Relaxed structures from a DFT study of one added water molecule (whole or as two hydroxyls) in amorphous In-Zn oxide (In:Zn = 1:3)

They can include metastable forms and reference structures, such as a clean host or a free molecule. Learned potentials proposed many of the starting structures, and made any amorphous part.

A periodic cell (H2In18O82Zn54), relaxed in r2SCAN:
156
Lattice="12.4215 0 0 0 12.4215 0 0 0 12.4215" pbc="T T T"
In 9.159 1.052 0.024
Zn 7.39 4.18 0.129
In 3.871 4.579 0.198
O 3.333 6.998 0.235
Zn 4.81 11.201 0.17
O 10.378 6.579 0.31
Zn 1.416 6.801 0.324
O 6.051 0.407 0.512
O 1.657 4.634 0.524
Zn 0.891 2.571 0.624
Zn 10.497 4.552 0.574
O 0.991 10.315 0.602
O 10.218 11.769 0.579
O 0.078 0.711 0.749
O 5.308 9.268 0.815
In 4.37 1.529 1.161
In 1.847 12.156 1.43
O 7.567 6.994 1.502
O 8.105 10.662 1.546
O 11.705 3.398 1.629
O 8.758 4.276 1.575
O 2.375 1.824 1.696
O 4.932 3.485 1.759
Zn 11.09 7.517 1.791
O 3.919 11.874 1.949
Zn 6.058 5.766 1.989
O 0.521 6.917 1.976
In 4.022 8.06 2.016
O 8.698 1.214 2.095
In 7.093 8.958 2.052
Zn 7.185 12.334 2.081
Zn 11.517 1.283 2.294
Zn 9.984 10.907 2.304
Zn 0.652 9.486 2.35
In 0.505 4.904 2.484
O 11.123 9.317 2.558
Zn 8.764 5.919 2.735
O 4.335 6.137 2.809
Zn 8.399 2.948 2.94
H 3.114 4.782 3.034
O 2.368 8.734 3.081
O 1.225 11.273 3.294
O 2.348 4.277 3.397
O 10.421 6.528 3.395
O 10.748 12.26 3.51
Zn 2.116 2.201 3.625
Zn 4.996 3.153 3.583
O 5.63 8.612 3.583
O 8.349 8.819 3.731
Zn 4.49 12.303 3.744
O 7.138 5.67 3.841
O 0.287 1.716 3.888
O 6.459 11.982 3.87
O 6.833 2.517 4.059
O 3.867 1.631 4.194
Zn 2.631 10.349 4.216
Zn 9.334 0.764 4.317
In 10.235 8.538 4.44
Zn 0.076 12.259 4.509
O 9.6 2.749 4.593
O 0.017 4.678 4.555
Zn 4.518 6.119 4.733
Zn 1.687 7.792 4.701
Zn 6.001 10.203 4.708
Zn 11.572 2.957 4.831
In 7.283 7.544 4.987
Zn 6.809 4.235 5.054
O 12.211 8.008 5.117
O 4.217 10.954 5.131
O 4.78 4.207 5.228
Zn 11.309 6.149 5.169
Zn 6.64 0.955 5.274
Zn 1.877 4.66 5.35
O 2.678 6.423 5.622
O 9.221 7.026 5.859
O 2.011 9.4 5.899
O 8.437 0.45 6.031
Zn 3.996 2.485 6.009
O 10.347 9.957 5.981
O 2.182 3.01 6.229
O 5.692 6.897 6.214
O 7.135 9.588 6.194
O 0.304 11.804 6.347
In 12.401 9.714 6.43
O 11.228 2.438 6.743
In 9.138 2.723 6.734
O 5.409 1.404 6.812
O 7.321 3.816 6.833
Zn 3.49 10.274 6.785
H 4.11 4.797 6.889
In 8.757 10.876 6.92
O 11.682 5.895 7.081
Zn 3.689 7.203 7.224
Zn 11.581 0.609 7.322
Zn 6.285 5.401 7.616
Zn 11.61 4.026 7.838
O 4.218 5.239 7.752
Zn 0.988 6.064 7.837
In 9.572 6.424 7.81
O 4.485 8.958 7.876
Zn 1.667 2.532 8.012
In 6.506 8.507 7.958
O 10.253 11.832 8.248
In 6.554 2.4 8.337
O 9.743 4.361 8.272
O 3.188 11.461 8.338
Zn 4.34 0.563 8.351
O 7.511 6.737 8.407
O 0.304 9.789 8.492
Zn 1.262 11.702 8.54
O 0.544 1.097 8.621
O 2.255 7.189 8.591
O 8.57 2.019 8.676
O 0.887 4.269 8.694
O 7.86 10.014 8.788
O 3.38 2.166 8.962
Zn 4.076 3.959 9.33
O 6.042 4.133 9.367
O 10.322 7.5 9.39
O 5.952 0.725 9.521
Zn 3.995 10.034 9.496
Zn 11.277 10.66 9.491
Zn 9.345 0.478 9.568
Zn 0.959 8.359 9.588
Zn 6.853 11.396 9.934
Zn 9.122 8.888 9.951
O 5.433 7.398 10.144
In 9.375 3.571 10.21
Zn 6.554 5.796 10.388
Zn 12.316 1.197 10.539
In 3.392 7.116 10.508
O 2.59 9.126 10.494
O 0.352 11.653 10.508
O 3.122 5.016 10.623
O 5.379 10.472 10.746
Zn 2.95 1.515 10.819
O 10.428 1.683 10.791
In 0.953 4.54 10.795
Zn 11.069 6.572 10.884
O 0.653 6.823 10.909
O 10.501 9.872 11.016
O 8.305 12.075 10.999
O 1.247 2.464 11.122
O 11.177 4.528 11.08
O 8.325 5.296 11.075
Zn 6.17 1.594 11.296
Zn 1.94 10.713 11.329
Zn 6.015 8.721 11.46
O 7.881 2.552 11.607
O 7.967 8.695 11.564
O 4.41 2.53 11.691
O 3.068 12.228 11.834
Zn 8.903 10.476 12.093
Zn 8.516 6.928 12.213
Zn 11.811 11.165 12.227
O 5.842 5.325 12.418

A periodic cell (H2In18O82Zn54), relaxed in HSE06:
156
Lattice="12.4215 0 0 0 12.4215 0 0 0 12.4215" pbc="T T T"
O 5.837 5.28 0.028
Zn 7.417 4.164 0.146
In 3.871 4.542 0.197
O 3.326 7.01 0.246
Zn 4.811 11.194 0.171
O 10.378 6.589 0.315
Zn 1.42 6.776 0.333
O 6.038 0.403 0.513
O 1.673 4.621 0.519
Zn 0.874 2.556 0.621
Zn 10.499 4.566 0.579
O 0.983 10.323 0.602
O 10.211 11.761 0.565
O 0.066 0.703 0.76
O 5.302 9.262 0.824
In 4.348 1.507 1.142
In 1.837 12.155 1.419
O 7.558 7.006 1.498
O 8.099 10.654 1.549
O 11.714 3.414 1.629
O 8.766 4.279 1.596
O 2.362 1.807 1.684
O 4.879 3.445 1.761
Zn 11.097 7.505 1.816
O 3.902 11.883 1.946
O 8.713 1.226 2.034
Zn 6.056 5.789 1.994
O 0.514 6.878 1.978
In 4.017 8.063 2.018
In 7.09 8.96 2.052
Zn 7.203 12.345 2.074
Zn 11.503 1.278 2.298
Zn 9.981 10.908 2.294
Zn 0.647 9.509 2.355
In 0.519 4.886 2.486
O 11.123 9.317 2.57
Zn 8.758 5.93 2.735
O 4.337 6.151 2.807
Zn 8.427 2.917 2.943
H 3.116 4.771 3.029
O 2.362 8.727 3.077
O 1.236 11.281 3.286
O 2.352 4.272 3.389
O 10.405 6.547 3.417
O 10.733 12.262 3.514
Zn 2.119 2.194 3.604
Zn 5.004 3.132 3.581
O 5.635 8.619 3.569
O 8.351 8.802 3.723
Zn 4.489 12.302 3.738
O 7.139 5.678 3.846
O 0.282 1.723 3.886
O 6.455 11.999 3.862
O 6.845 2.522 4.059
O 3.86 1.625 4.198
Zn 2.629 10.338 4.213
Zn 9.379 0.748 4.409
In 10.228 8.541 4.446
O 0.023 4.685 4.549
Zn 0.083 12.262 4.49
O 9.607 2.732 4.621
Zn 4.524 6.125 4.732
Zn 1.685 7.804 4.717
Zn 6.008 10.21 4.69
Zn 11.589 2.963 4.852
In 7.295 7.539 4.976
Zn 6.802 4.234 5.053
O 12.206 8.027 5.124
O 4.217 10.945 5.119
O 4.782 4.21 5.218
Zn 11.33 6.164 5.173
Zn 6.648 0.96 5.276
Zn 1.892 4.663 5.338
O 2.684 6.431 5.624
O 9.22 7.042 5.873
O 2 9.418 5.901
Zn 3.992 2.494 5.998
O 10.342 9.956 5.982
O 8.422 0.423 6.058
O 2.185 3.028 6.244
O 5.713 6.907 6.201
O 7.149 9.6 6.172
O 0.278 11.805 6.33
In 12.393 9.726 6.425
O 5.412 1.425 6.816
O 11.22 2.454 6.763
In 9.147 2.775 6.753
O 7.327 3.83 6.832
Zn 3.5 10.27 6.778
H 4.149 4.803 6.869
In 8.761 10.869 6.921
O 11.689 5.904 7.09
Zn 3.697 7.189 7.238
Zn 11.578 0.612 7.327
Zn 6.304 5.417 7.638
O 4.237 5.237 7.735
In 9.569 6.441 7.812
Zn 11.605 4.048 7.852
Zn 0.993 6.052 7.866
In 6.523 8.521 7.902
O 4.506 8.95 7.868
Zn 1.668 2.537 8.021
O 10.245 11.838 8.247
In 6.558 2.407 8.329
O 9.738 4.386 8.286
O 3.203 11.457 8.332
Zn 4.348 0.572 8.351
O 7.513 6.776 8.391
O 0.303 9.788 8.478
Zn 1.274 11.695 8.532
O 0.552 1.086 8.611
O 2.267 7.178 8.609
O 8.567 2.049 8.665
O 0.879 4.266 8.718
O 7.854 10.016 8.763
O 3.379 2.166 8.966
Zn 4.068 3.968 9.319
O 6.036 4.126 9.357
O 10.31 7.489 9.396
Zn 9.331 0.499 9.55
O 5.966 0.733 9.509
Zn 4.002 10.015 9.487
Zn 11.28 10.665 9.476
Zn 0.982 8.367 9.579
Zn 9.108 8.88 9.947
Zn 6.848 11.39 9.927
In 9.37 3.584 10.215
O 5.407 7.363 10.192
Zn 6.506 5.757 10.449
Zn 12.312 1.194 10.52
In 3.379 7.109 10.536
O 2.594 9.127 10.495
O 0.351 11.65 10.5
O 3.124 5.011 10.635
O 5.379 10.465 10.741
Zn 2.939 1.522 10.822
O 10.422 1.692 10.775
In 0.954 4.535 10.809
Zn 11.078 6.57 10.889
O 0.661 6.808 10.91
O 10.489 9.878 10.992
O 8.301 12.079 10.983
O 1.232 2.464 11.121
O 11.173 4.525 11.082
O 8.312 5.292 11.085
Zn 6.173 1.584 11.297
Zn 1.934 10.712 11.335
Zn 6.01 8.717 11.46
O 7.889 2.549 11.592
O 7.962 8.697 11.56
O 4.406 2.518 11.691
O 3.063 12.227 11.836
Zn 8.896 10.478 12.084
Zn 8.52 6.934 12.216
Zn 11.8 11.151 12.209
In 9.166 1.042 12.413

A periodic cell (In18O81Zn54), relaxed in r2SCAN:
153
Lattice="12.4215 0 0 0 12.4215 0 0 0 12.4215" pbc="T T T"
Zn 7.413 4.236 0.086
In 3.9 4.7 0.228
Zn 4.872 11.299 0.234
O 3.393 6.99 0.266
O 10.445 6.574 0.35
O 1.682 4.669 0.54
Zn 1.47 6.755 0.454
O 6.135 0.566 0.649
Zn 10.518 4.54 0.57
O 1.053 10.328 0.607
O 10.246 11.747 0.556
Zn 0.834 2.472 0.656
O 5.363 9.288 0.836
O 0.113 0.624 0.886
In 1.981 12.162 1.444
In 4.559 1.711 1.523
O 7.585 6.974 1.51
O 8.123 10.676 1.528
O 2.465 1.849 1.595
O 11.699 3.36 1.594
O 8.773 4.265 1.554
O 5.046 3.747 1.795
Zn 11.214 7.449 1.848
O 9.015 1.231 2.019
Zn 6.125 5.721 2.035
In 4.118 8.07 2.041
O 4.03 11.916 1.975
In 7.143 8.956 2.06
O 0.657 6.803 2.225
Zn 7.35 12.407 2.15
Zn 11.295 1.127 2.287
Zn 9.984 10.827 2.271
Zn 0.679 9.617 2.364
In 0.553 4.723 2.538
O 11.192 9.28 2.545
Zn 8.798 5.884 2.737
Zn 8.515 2.89 2.925
O 4.43 6.204 2.959
O 2.407 8.729 3.027
O 1.358 11.258 3.346
Zn 4.114 4.156 3.386
O 10.429 6.54 3.406
O 2.234 4.05 3.524
Zn 2.059 2.062 3.58
O 5.692 8.597 3.614
O 10.707 12.061 3.61
O 8.395 8.813 3.742
O 0.217 1.606 3.839
Zn 4.58 12.33 3.788
O 6.929 2.317 3.888
O 7.2 5.62 3.861
O 6.554 11.918 3.875
O 3.938 1.706 3.956
Zn 1.46 7.428 4.155
Zn 2.689 10.19 4.289
In 10.281 8.543 4.444
Zn 9.42 0.639 4.517
Zn 0.095 12.173 4.497
O 9.659 2.626 4.606
O 12.359 4.652 4.62
Zn 6.098 10.179 4.726
Zn 6.653 3.986 4.767
Zn 11.62 2.879 4.853
Zn 4.458 6.266 4.974
In 7.341 7.48 4.987
O 12.266 7.997 5.085
O 4.28 10.945 5.092
Zn 6.689 0.943 5.246
O 4.77 4.306 5.222
Zn 11.232 6.113 5.214
Zn 1.832 4.59 5.396
O 2.534 6.478 5.551
Zn 4.07 2.535 5.788
O 9.29 6.954 5.864
O 8.412 0.351 6.131
O 2.156 9.405 6.067
O 10.388 9.841 6.086
O 7.169 9.467 6.211
O 2.268 2.978 6.299
O 5.771 6.86 6.326
O 0.331 11.727 6.346
In 0.054 9.632 6.451
O 7.309 3.739 6.64
In 9.169 2.766 6.718
O 5.371 1.392 6.76
O 11.247 2.404 6.776
Zn 3.589 10.606 6.807
Zn 3.05 7.897 6.962
In 8.765 10.775 6.967
O 11.716 5.897 7.123
Zn 11.612 0.559 7.306
Zn 6.488 5.367 7.399
Zn 11.639 4.003 7.843
Zn 1.035 5.988 7.839
In 9.636 6.45 7.845
O 4.453 9.109 7.829
In 6.407 8.42 7.972
Zn 1.764 2.525 8.071
In 6.547 2.425 8.229
O 9.752 4.367 8.239
O 10.279 11.8 8.256
Zn 4.356 0.643 8.392
O 7.563 6.705 8.433
O 3.202 11.545 8.432
O 0.348 9.739 8.525
O 0.581 1.08 8.583
O 2.288 7.14 8.579
Zn 1.266 11.671 8.568
O 8.553 2.066 8.654
O 0.898 4.233 8.74
O 7.815 9.971 8.803
O 5.89 4.292 9.033
O 3.367 2.121 9.143
O 10.372 7.511 9.426
Zn 9.333 0.498 9.495
O 5.997 0.8 9.527
Zn 4.044 10.075 9.527
Zn 11.303 10.636 9.502
Zn 0.965 8.309 9.653
Zn 4.26 3.667 9.856
Zn 9.12 8.881 9.949
Zn 6.866 11.417 9.896
O 5.473 7.513 10.066
In 9.41 3.585 10.189
Zn 6.63 5.875 10.258
Zn 12.343 1.21 10.446
In 3.457 7.122 10.493
O 2.636 9.099 10.475
O 0.379 11.655 10.512
O 3.15 5.039 10.614
O 10.46 1.683 10.721
In 0.983 4.526 10.841
O 5.408 10.549 10.801
Zn 11.115 6.582 10.918
Zn 2.959 1.461 11.023
O 8.37 5.324 11.026
O 0.707 6.828 11.01
O 10.506 9.85 11.002
O 8.323 12.086 10.964
O 11.202 4.534 11.073
O 1.24 2.438 11.174
Zn 1.964 10.667 11.325
Zn 6.2 1.581 11.352
Zn 6.051 8.778 11.469
O 7.912 2.59 11.567
O 7.994 8.681 11.587
O 4.474 2.608 11.725
O 3.098 12.146 11.861
Zn 8.94 10.477 12.068
Zn 8.564 6.921 12.234
O 5.879 5.383 12.25
Zn 11.893 11.251 12.265
In 9.203 1.056 12.361

A periodic cell (H2In18O82Zn54), relaxed in r2SCAN:
156
Lattice="12.4215 0 0 0 12.4215 0 0 0 12.4215" pbc="T T T"
In 9.311 1.034 0.086
Zn 7.35 4.115 0.155
O 3.213 7.268 0.193
Zn 1.277 7.646 0.237
O 10.415 6.54 0.315
Zn 4.786 11.103 0.263
O 0.912 9.765 0.496
O 10.323 11.695 0.547
O 1.741 4.466 0.621
Zn 10.539 4.514 0.635
In 3.776 5.142 0.591
O 5.953 0.304 0.666
Zn 1.044 2.498 0.668
O 0.219 0.654 0.82
O 5.446 9.222 0.819
In 4.526 1.778 1
In 1.93 12.036 1.449
O 8.764 4.242 1.617
O 7.686 7.009 1.554
O 8.167 10.639 1.574
O 2.6 1.655 1.67
O 11.776 3.345 1.651
O 5.04 3.626 1.754
Zn 11.066 7.472 1.833
O 0.512 6.927 1.865
Zn 6.2 5.81 2.006
In 4.025 8.287 2.048
O 8.712 1.167 2.093
In 7.144 8.945 2.126
O 3.778 11.22 2.09
Zn 7.229 12.287 2.134
Zn 11.626 1.321 2.322
Zn 10.044 10.941 2.315
In 0.643 4.93 2.443
O 4.353 6.229 2.44
Zn 0.58 9.402 2.464
O 11.052 9.285 2.611
Zn 8.786 5.854 2.805
Zn 8.447 2.889 2.969
O 2.316 8.654 3.141
O 1.145 11.189 3.26
O 10.395 6.551 3.446
Zn 2.186 2.266 3.517
Zn 5.058 3.002 3.532
O 2.355 4.225 3.489
O 10.791 12.312 3.506
O 5.603 8.609 3.626
Zn 4.465 12.227 3.605
O 0.394 1.704 3.929
O 7.12 5.681 3.868
O 8.261 8.818 3.869
O 6.424 11.962 3.876
O 6.871 2.495 4.081
Zn 3.789 5.512 4.11
O 3.886 1.553 4.176
Zn 2.655 10.329 4.159
Zn 9.385 0.704 4.419
O 12.337 4.664 4.49
In 10.161 8.508 4.498
Zn 0.124 12.259 4.516
O 9.617 2.695 4.633
Zn 11.575 2.91 4.81
Zn 1.649 7.769 4.786
Zn 5.965 10.204 4.778
O 4.778 4.172 5.143
Zn 6.77 4.239 5.063
In 7.155 7.501 5.06
O 4.186 10.983 5.142
Zn 11.289 6.132 5.189
O 12.164 8.001 5.155
Zn 6.626 0.917 5.28
Zn 1.652 4.511 5.372
O 2.637 6.323 5.539
O 9.183 6.984 5.92
O 1.981 9.413 5.885
Zn 3.949 2.43 5.969
O 10.319 9.977 5.989
O 8.414 0.414 6.066
O 7.072 9.579 6.268
In 12.377 9.743 6.401
O 0.287 11.827 6.361
O 2.277 3.143 6.513
H 4.419 4.756 6.546
O 5.831 6.837 6.585
O 5.398 1.42 6.79
O 11.266 2.429 6.768
In 9.178 2.731 6.783
O 7.352 3.8 6.828
Zn 3.48 10.249 6.776
In 8.714 10.838 6.949
Zn 3.787 7.123 7.05
O 11.739 5.806 7.079
Zn 11.582 0.605 7.385
H 3.308 4.446 7.542
O 4.115 5 7.484
Zn 6.567 5.39 7.756
In 9.673 6.409 7.848
O 4.474 8.941 7.848
Zn 11.668 3.964 7.928
Zn 1.016 6 7.867
In 6.491 8.418 8.04
Zn 1.712 2.5 8.244
Zn 4.381 0.515 8.321
In 6.548 2.376 8.327
O 9.795 4.338 8.33
O 3.188 11.446 8.344
O 10.216 11.836 8.284
O 2.36 7.101 8.495
O 0.29 9.787 8.464
O 7.696 6.768 8.648
Zn 1.27 11.657 8.554
O 0.546 1.04 8.707
O 8.573 2.035 8.724
O 0.91 4.262 8.841
O 7.911 9.923 8.815
O 3.455 2.089 9.056
O 6.073 4.174 9.318
O 6.069 0.58 9.388
O 10.495 7.476 9.401
Zn 0.988 8.305 9.447
Zn 4.031 10.012 9.471
Zn 11.256 10.636 9.462
Zn 9.31 0.47 9.615
Zn 6.889 11.246 9.864
Zn 4.338 3.627 10.04
Zn 9.133 8.721 9.952
O 5.441 7.399 10.103
In 9.419 3.545 10.274
In 3.388 7.088 10.447
O 2.581 9.095 10.384
Zn 6.594 5.821 10.467
O 0.337 11.551 10.58
Zn 12.375 1.102 10.67
Zn 2.991 1.294 10.841
O 10.479 1.63 10.814
O 3.229 5.007 10.803
O 5.384 10.443 10.766
In 1.061 4.535 10.948
Zn 11.162 6.507 10.914
O 0.729 6.871 10.881
O 10.422 9.855 10.97
O 11.254 4.48 11.146
O 8.351 5.224 11.148
O 8.196 12.127 11.079
O 1.36 2.383 11.152
Zn 6.459 1.191 11.273
Zn 1.909 10.59 11.337
O 4.695 2.24 11.435
Zn 6.041 8.682 11.453
O 7.989 8.644 11.564
O 7.938 2.486 11.685
O 3.049 12.055 11.916
Zn 8.861 10.462 12.097
Zn 8.563 6.887 12.241
Zn 11.773 10.77 12.192
O 5.854 5.378 12.398

A periodic cell (H2In18O82Zn54), relaxed in HSE06:
156
Lattice="12.4215 0 0 0 12.4215 0 0 0 12.4215" pbc="T T T"
In 9.309 1.017 0.045
O 5.854 5.346 0.001
Zn 7.38 4.11 0.16
O 3.214 7.25 0.199
Zn 1.276 7.62 0.243
O 10.414 6.552 0.322
Zn 4.78 11.109 0.276
O 0.879 9.719 0.474
O 10.321 11.688 0.53
O 1.746 4.468 0.625
Zn 10.538 4.527 0.643
In 3.778 5.132 0.596
O 5.943 0.319 0.665
Zn 1.03 2.501 0.671
O 0.22 0.656 0.844
O 5.431 9.224 0.832
In 4.517 1.778 0.986
In 1.938 12.073 1.457
O 8.768 4.245 1.635
O 7.675 7.021 1.552
O 8.161 10.632 1.574
O 2.603 1.671 1.665
O 11.781 3.363 1.662
O 5.003 3.604 1.759
O 0.512 6.897 1.87
Zn 11.08 7.468 1.852
O 8.718 1.177 2.023
Zn 6.201 5.818 2.013
In 4.032 8.264 2.047
In 7.142 8.947 2.128
O 3.77 11.264 2.096
Zn 7.241 12.297 2.125
Zn 11.617 1.327 2.332
Zn 10.044 10.947 2.302
In 0.646 4.921 2.45
O 4.353 6.221 2.435
Zn 0.584 9.43 2.445
O 11.056 9.292 2.62
Zn 8.784 5.87 2.802
Zn 8.475 2.853 2.967
O 2.325 8.658 3.121
O 1.156 11.199 3.243
Zn 2.188 2.274 3.511
Zn 5.071 2.988 3.534
O 2.342 4.231 3.497
O 10.388 6.566 3.457
O 10.772 12.32 3.51
O 5.612 8.604 3.611
Zn 4.475 12.234 3.624
O 0.391 1.712 3.935
O 7.128 5.688 3.873
O 8.268 8.795 3.86
O 6.43 11.967 3.87
O 6.885 2.49 4.078
Zn 3.79 5.509 4.109
Zn 2.664 10.326 4.141
O 3.878 1.558 4.184
Zn 9.428 0.678 4.519
O 12.329 4.671 4.498
In 10.164 8.513 4.495
Zn 0.128 12.26 4.494
O 9.619 2.67 4.664
Zn 11.583 2.917 4.83
Zn 1.648 7.792 4.782
Zn 5.975 10.198 4.763
O 4.791 4.172 5.127
Zn 6.777 4.233 5.053
In 7.174 7.494 5.057
O 4.196 10.966 5.135
Zn 11.296 6.148 5.205
O 12.161 8.015 5.161
Zn 6.638 0.915 5.285
Zn 1.65 4.537 5.37
O 2.643 6.342 5.525
O 9.201 6.978 5.927
O 1.97 9.437 5.872
Zn 3.952 2.452 5.961
O 10.312 9.958 6
O 8.392 0.358 6.09
O 7.085 9.56 6.25
O 0.253 11.823 6.335
In 12.373 9.75 6.398
O 2.294 3.195 6.542
H 4.452 4.77 6.538
O 5.848 6.833 6.571
O 5.401 1.44 6.793
O 11.26 2.441 6.79
In 9.193 2.792 6.804
O 7.363 3.814 6.823
Zn 3.482 10.243 6.769
In 8.714 10.813 6.952
O 11.755 5.815 7.102
Zn 3.792 7.105 7.054
Zn 11.584 0.602 7.388
H 3.304 4.416 7.446
O 4.105 4.985 7.46
Zn 6.588 5.402 7.764
O 4.488 8.931 7.84
Zn 11.662 3.983 7.943
Zn 1.027 5.976 7.921
In 9.678 6.427 7.853
In 6.497 8.42 8.006
Zn 4.391 0.52 8.323
In 6.553 2.386 8.314
Zn 1.714 2.504 8.255
O 9.789 4.362 8.344
O 3.203 11.439 8.339
O 10.208 11.834 8.281
O 2.372 7.094 8.514
O 0.295 9.784 8.452
O 7.699 6.799 8.632
Zn 1.286 11.644 8.569
O 0.557 1.024 8.697
O 8.572 2.061 8.706
O 7.889 9.928 8.795
O 0.896 4.248 8.876
O 3.444 2.071 9.065
O 6.058 4.169 9.302
O 6.083 0.599 9.378
O 10.477 7.469 9.411
Zn 1.016 8.314 9.447
Zn 11.258 10.636 9.446
Zn 4.033 9.992 9.465
Zn 9.297 0.489 9.59
Zn 9.107 8.716 9.946
Zn 6.878 11.25 9.864
Zn 4.321 3.62 10.028
O 5.425 7.38 10.134
In 9.416 3.557 10.279
O 2.591 9.088 10.398
Zn 6.558 5.795 10.495
In 3.384 7.075 10.464
O 0.341 11.541 10.576
Zn 12.369 1.096 10.652
O 10.472 1.636 10.796
O 3.225 5.001 10.816
O 5.378 10.445 10.764
Zn 2.975 1.295 10.853
Zn 11.164 6.505 10.92
O 0.731 6.853 10.876
O 10.403 9.859 10.941
In 1.06 4.531 10.969
O 8.341 5.229 11.145
O 8.195 12.129 11.062
O 1.341 2.381 11.159
O 11.245 4.476 11.155
Zn 6.453 1.205 11.268
O 4.682 2.235 11.432
Zn 1.9 10.572 11.367
Zn 6.031 8.689 11.457
O 7.979 8.646 11.564
O 7.95 2.49 11.658
O 3.031 12.048 11.93
Zn 8.854 10.461 12.089
Zn 8.563 6.893 12.247
Zn 11.754 10.739 12.166
